Relaxed structures: Cccm SrGa2Te4(110) on P63/mmc WSe2(0001)

1 cell of SrGa2Te4(110) on 8 of WSe2(0001), with [1-10] along [11-20]; the film is strained by −2.1% and −2.4% in the plane and +1.2% along its normal. The learned potential PET-MAD placed the film on the substrate, for up to three pairs of terminations. DFT then relaxed up to 6 Å on each side of the interface, with the rest of the substrate held and the rest of the film rigid, and the same atoms of each slab alone.

The interface (16 Ga, 64 Se, 8 Sr, 32 Te and 32 W atoms), relaxed in r2SCAN+rVV10:
152
Lattice="6.5986 0 0 0 11.4292 0 0 0 64" pbc="T T F"
Se 1.656 0.946 6.981
Se 4.955 0.946 6.981
Se 0.006 3.803 6.981
Se 3.306 3.803 6.981
Se 1.656 6.66 6.981
Se 4.955 6.66 6.981
Se 0.006 9.518 6.981
Se 3.306 9.518 6.981
W 0.004 1.898 8.645
W 3.303 1.898 8.645
W 1.653 4.755 8.645
W 4.953 4.755 8.645
W 0.004 7.613 8.645
W 3.303 7.613 8.645
W 1.653 10.47 8.645
W 4.953 10.47 8.645
Se 1.653 0.945 10.305
Se 4.953 0.945 10.305
Se 0.004 3.803 10.305
Se 3.303 3.803 10.305
Se 1.653 6.66 10.305
Se 4.953 6.66 10.305
Se 0.004 9.517 10.305
Se 3.303 9.517 10.305
Se 0 1.905 13.621
Se 3.299 1.905 13.621
Se 1.65 4.762 13.621
Se 4.949 4.762 13.621
Se 0 7.619 13.621
Se 3.299 7.619 13.621
Se 1.65 10.477 13.621
Se 4.949 10.477 13.621
W 1.65 0.952 15.287
W 4.949 0.952 15.287
W 0 3.81 15.287
W 3.299 3.81 15.287
W 1.65 6.667 15.287
W 4.949 6.667 15.287
W 0 9.524 15.287
W 3.299 9.524 15.287
Se 0 1.905 16.953
Se 3.299 1.905 16.953
Se 1.65 4.762 16.953
Se 4.949 4.762 16.953
Se 0 7.619 16.953
Se 3.299 7.619 16.953
Se 1.65 10.477 16.953
Se 4.949 10.477 16.953
Se 1.65 0.952 20.163
Se 4.949 0.952 20.163
Se 0 3.81 20.163
Se 3.299 3.81 20.163
Se 1.65 6.667 20.163
Se 4.949 6.667 20.163
Se 0 9.524 20.163
Se 3.299 9.524 20.163
W 0 1.905 21.829
W 3.299 1.905 21.829
W 1.65 4.762 21.829
W 4.949 4.762 21.829
W 0 7.619 21.829
W 3.299 7.619 21.829
W 1.65 10.477 21.829
W 4.949 10.477 21.829
Se 1.65 0.952 23.495
Se 4.949 0.952 23.495
Se 0 3.81 23.495
Se 3.299 3.81 23.495
Se 1.65 6.667 23.495
Se 4.949 6.667 23.495
Se 0 9.524 23.495
Se 3.299 9.524 23.495
Se 0.006 1.913 26.783
Se 3.306 1.912 26.796
Se 1.659 4.766 26.779
Se 4.948 4.772 26.783
Se -0.001 7.628 26.778
Se 3.304 7.617 26.768
Se 1.647 10.488 26.786
Se 4.961 10.487 26.784
W 0.004 3.825 28.44
W 1.65 6.673 28.439
W 3.304 9.519 28.426
W 1.652 0.965 28.459
W 4.96 0.963 28.459
W 3.305 3.821 28.458
W 4.952 6.676 28.452
W 0.004 9.52 28.456
Se 0.006 1.937 30.111
Se 3.307 1.913 30.133
Se 1.651 4.776 30.117
Se 4.957 4.775 30.122
Se 0.006 7.617 30.121
Se 3.294 7.622 30.106
Se 1.671 10.471 30.108
Se 4.937 10.469 30.101
Te 6.287 0.06 33.109
Sr 3.081 10.548 33.402
Te 4.452 7.576 33.603
Ga 0.576 1.564 34.85
Te 3.058 2.174 34.959
Ga 6.319 7.72 35.209
Te 1.174 5.738 36.026
Te 1.217 9.717 36.089
Te 6.211 2.057 37.178
Ga 2.288 2.077 37.478
Ga 2.133 7.682 37.472
Te 4.684 7.768 38.039
Te 2.959 0.046 39.023
Te 2.961 4.095 39.017
Sr 6.258 4.919 39.02
Sr 6.261 10.65 39.021
Te 1.188 7.784 39.976
Ga 3.694 2.072 40.54
Ga 3.737 7.783 40.537
Te 6.322 2.07 40.904
Te 4.605 5.754 41.973
Te 4.601 9.816 41.968
Te 2.884 2.07 43.035
Ga 5.511 2.069 43.399
Ga 5.469 7.787 43.403
Te 1.42 7.785 43.964
Te 6.244 0.046 44.922
Te 6.246 4.095 44.917
Sr 2.944 4.919 44.92
Sr 2.947 10.65 44.92
Te 4.472 7.784 45.876
Ga 0.381 2.072 46.44
Ga 0.423 7.783 46.437
Te 3.008 2.07 46.804
Te 1.291 5.754 47.872
Te 1.287 9.816 47.868
Te 6.169 2.07 48.935
Ga 2.197 2.069 49.299
Ga 2.155 7.787 49.303
Te 4.705 7.785 49.864
Te 2.93 0.046 50.822
Te 2.932 4.095 50.817
Sr 6.229 4.919 50.82
Sr 6.232 10.65 50.82
Te 1.208 7.786 51.796
Ga 3.625 2.065 52.345
Ga 3.754 7.88 52.353
Te 6.273 2.118 52.766
Te 4.709 5.846 53.742
Te 4.714 9.833 53.777
Ga 6.173 7.87 54.608
Te 2.761 1.903 54.819
Ga 5.228 2.598 55.1
Sr 2.483 4.957 56.118
Te 1.468 8.016 56.161
Te 5.921 3.97 57.04

The strained slab of Cccm SrGa2Te4(110) alone (16 Ga, 8 Sr and 32 Te atoms), relaxed in r2SCAN+rVV10:
56
Lattice="6.5986 0 0 0 11.4292 0 0 0 38.4" pbc="T T F"
Te 6.575 0.161 7.064
Sr 3.41 10.6 7.941
Te 4.445 7.546 7.973
Ga 0.676 1.511 9.011
Te 3.14 2.227 9.278
Ga 6.394 7.705 9.446
Te 1.221 5.741 10.327
Te 1.233 9.728 10.364
Te 6.258 2.025 11.345
Ga 2.305 2.079 11.757
Ga 2.16 7.696 11.76
Te 4.71 7.777 12.327
Te 2.984 0.048 13.298
Te 2.986 4.097 13.293
Sr 6.283 4.921 13.296
Sr 6.285 10.652 13.296
Te 1.212 7.786 14.251
Ga 3.719 2.074 14.816
Ga 3.762 7.785 14.813
Te 6.346 2.072 15.18
Te 4.629 5.756 16.248
Te 4.625 9.818 16.244
Te 2.909 2.072 17.311
Ga 5.536 2.071 17.675
Ga 5.494 7.789 17.679
Te 1.445 7.788 18.24
Te 6.269 0.048 19.198
Te 6.27 4.097 19.193
Sr 2.969 4.921 19.195
Sr 2.971 10.652 19.196
Te 4.497 7.786 20.151
Ga 0.405 2.074 20.716
Ga 0.448 7.785 20.712
Te 3.032 2.072 21.08
Te 1.315 5.756 22.148
Te 1.312 9.818 22.144
Te 6.193 2.072 23.21
Ga 2.222 2.071 23.574
Ga 2.18 7.789 23.578
Te 4.729 7.788 24.139
Te 2.955 0.048 25.098
Te 2.956 4.097 25.093
Sr 6.254 4.921 25.095
Sr 6.256 10.652 25.096
Te 1.233 7.788 26.071
Ga 3.65 2.067 26.621
Ga 3.779 7.883 26.628
Te 6.298 2.12 27.041
Te 4.733 5.848 28.018
Te 4.739 9.835 28.053
Ga 6.198 7.872 28.884
Te 2.785 1.905 29.094
Ga 5.253 2.6 29.376
Sr 2.508 4.959 30.393
Te 1.492 8.018 30.436
Te 5.946 3.972 31.316

The interface (16 Ga, 64 Se, 8 Sr, 32 Te and 32 W atoms), relaxed in r2SCAN+rVV10:
152
Lattice="6.5986 0 0 0 11.4292 0 0 0 64" pbc="T T F"
Se 1.656 0.946 7.046
Se 4.955 0.946 7.046
Se 0.006 3.803 7.046
Se 3.306 3.803 7.046
Se 1.656 6.66 7.046
Se 4.955 6.66 7.046
Se 0.006 9.518 7.046
Se 3.306 9.518 7.046
W 0.004 1.898 8.71
W 3.303 1.898 8.71
W 1.653 4.755 8.71
W 4.953 4.755 8.71
W 0.004 7.613 8.71
W 3.303 7.613 8.71
W 1.653 10.47 8.71
W 4.953 10.47 8.71
Se 1.653 0.945 10.37
Se 4.953 0.945 10.37
Se 0.004 3.803 10.37
Se 3.303 3.803 10.37
Se 1.653 6.66 10.37
Se 4.953 6.66 10.37
Se 0.004 9.517 10.37
Se 3.303 9.517 10.37
Se 0 1.905 13.686
Se 3.299 1.905 13.686
Se 1.65 4.762 13.686
Se 4.949 4.762 13.686
Se 0 7.619 13.686
Se 3.299 7.619 13.686
Se 1.65 10.477 13.686
Se 4.949 10.477 13.686
W 1.65 0.952 15.352
W 4.949 0.952 15.352
W 0 3.81 15.352
W 3.299 3.81 15.352
W 1.65 6.667 15.352
W 4.949 6.667 15.352
W 0 9.524 15.352
W 3.299 9.524 15.352
Se 0 1.905 17.018
Se 3.299 1.905 17.018
Se 1.65 4.762 17.018
Se 4.949 4.762 17.018
Se 0 7.619 17.018
Se 3.299 7.619 17.018
Se 1.65 10.477 17.018
Se 4.949 10.477 17.018
Se 1.65 0.952 20.228
Se 4.949 0.952 20.228
Se 0 3.81 20.228
Se 3.299 3.81 20.228
Se 1.65 6.667 20.228
Se 4.949 6.667 20.228
Se 0 9.524 20.228
Se 3.299 9.524 20.228
W 0 1.905 21.894
W 3.299 1.905 21.894
W 1.65 4.762 21.894
W 4.949 4.762 21.894
W 0 7.619 21.894
W 3.299 7.619 21.894
W 1.65 10.477 21.894
W 4.949 10.477 21.894
Se 1.65 0.952 23.56
Se 4.949 0.952 23.56
Se 0 3.81 23.56
Se 3.299 3.81 23.56
Se 1.65 6.667 23.56
Se 4.949 6.667 23.56
Se 0 9.524 23.56
Se 3.299 9.524 23.56
Se 0.006 1.924 26.847
Se 3.3 1.925 26.842
Se 4.953 10.482 26.846
Se 1.653 4.779 26.855
Se 4.954 4.779 26.86
Se 0 7.635 26.858
Se 3.305 7.632 26.856
Se 1.652 10.489 26.852
W 1.657 0.967 28.513
W 4.949 0.962 28.499
W 0.005 3.826 28.524
W 3.303 3.823 28.521
W 1.653 6.687 28.519
W 4.953 6.682 28.529
W 0.003 9.54 28.524
W 3.303 9.538 28.518
Se 3.313 1.911 30.174
Se 6.591 1.906 30.166
Se 1.656 4.787 30.181
Se 4.953 4.773 30.195
Se 0.005 7.637 30.193
Se 3.301 7.638 30.191
Se 1.656 10.496 30.185
Se 4.949 10.497 30.182
Te 1.333 2.752 33.249
Te 6.5 10.223 34.029
Ga 2.466 4.144 34.89
Ga 2.187 10.396 34.914
Te 4.96 4.731 35.25
Sr 6.48 1.756 36.039
Te 3.215 0.986 36.156
Te 3.246 8.385 36.153
Sr 6.524 7.645 36.279
Te 1.408 4.721 37.224
Ga 3.981 4.746 37.732
Ga 3.998 10.428 37.713
Te 0.018 10.447 38.098
Te 4.876 2.703 39.14
Te 4.88 6.765 39.144
Te 3.159 10.448 40.207
Ga 5.744 4.732 40.575
Ga 5.786 10.45 40.571
Te 1.695 4.733 41.136
Te 6.519 1.044 42.094
Sr 3.222 1.869 42.092
Sr 3.219 7.599 42.091
Te 6.521 8.424 42.089
Te 4.747 4.734 43.047
Ga 0.698 4.736 43.608
Ga 0.655 10.447 43.612
Te 3.283 10.449 43.976
Te 1.562 2.703 45.04
Te 1.566 6.765 45.044
Te 6.444 10.448 46.106
Ga 2.43 4.732 46.474
Ga 2.472 10.45 46.47
Te 4.98 4.733 47.035
Te 3.205 1.044 47.994
Sr 6.506 1.869 47.992
Sr 6.504 7.599 47.991
Te 3.207 8.424 47.989
Te 1.433 4.734 48.947
Ga 3.983 4.736 49.508
Ga 3.94 10.447 49.511
Te 6.567 10.449 49.876
Te 4.847 2.703 50.94
Te 4.85 6.765 50.944
Te 3.101 10.421 51.987
Ga 5.763 4.729 52.337
Ga 5.706 10.454 52.347
Te 1.733 4.78 52.908
Sr 3.211 1.824 53.77
Te 6.487 1.107 53.853
Te 6.495 8.485 53.929
Sr 3.219 7.693 54.158
Te 4.776 4.735 54.812
Ga 0.951 10.533 55.087
Ga 0.663 5.299 55.255
Te 3.209 10.693 56.037
Te 1.784 6.604 56.969

The strained slab of Cccm SrGa2Te4(110) alone (16 Ga, 8 Sr and 32 Te atoms), relaxed in r2SCAN+rVV10:
56
Lattice="6.5986 0 0 0 11.4292 0 0 0 38.4" pbc="T T F"
Te 1.383 2.831 7.274
Te 6.527 10.214 8.221
Ga 2.47 4.162 8.984
Ga 2.208 10.383 9.115
Te 4.962 4.737 9.419
Sr 6.511 1.768 10.082
Te 3.242 0.991 10.313
Te 3.259 8.38 10.363
Sr 6.54 7.641 10.472
Te 1.419 4.696 11.338
Ga 3.982 4.736 11.896
Ga 4.015 10.443 11.886
Te 0.03 10.475 12.258
Te 4.886 2.702 13.301
Te 4.89 6.764 13.306
Te 3.17 10.447 14.368
Ga 5.755 4.731 14.736
Ga 5.797 10.448 14.732
Te 1.706 4.732 15.297
Te 6.53 1.042 16.256
Sr 3.232 1.868 16.253
Sr 3.23 7.598 16.253
Te 6.531 8.422 16.25
Te 4.758 4.733 17.208
Ga 0.709 4.734 17.77
Ga 0.666 10.445 17.773
Te 3.293 10.448 18.137
Te 1.573 2.702 19.201
Te 1.576 6.764 19.205
Te 6.454 10.447 20.268
Ga 2.441 4.731 20.636
Ga 2.483 10.448 20.632
Te 4.99 4.732 21.197
Te 3.217 8.422 22.15
Te 3.216 1.042 22.155
Sr 6.517 1.868 22.153
Sr 6.515 7.598 22.152
Te 1.444 4.733 23.108
Ga 3.994 4.734 23.669
Ga 3.951 10.445 23.673
Te 6.578 10.448 24.037
Te 4.857 2.702 25.101
Te 4.861 6.764 25.105
Te 3.111 10.42 26.149
Ga 5.774 4.728 26.498
Ga 5.717 10.453 26.509
Te 1.744 4.779 27.069
Sr 3.222 1.823 27.932
Te 6.498 1.105 28.015
Te 6.506 8.483 28.091
Sr 3.229 7.692 28.319
Te 4.786 4.734 28.973
Ga 0.961 10.531 29.248
Ga 0.674 5.298 29.417
Te 3.22 10.692 30.198
Te 1.795 6.603 31.13
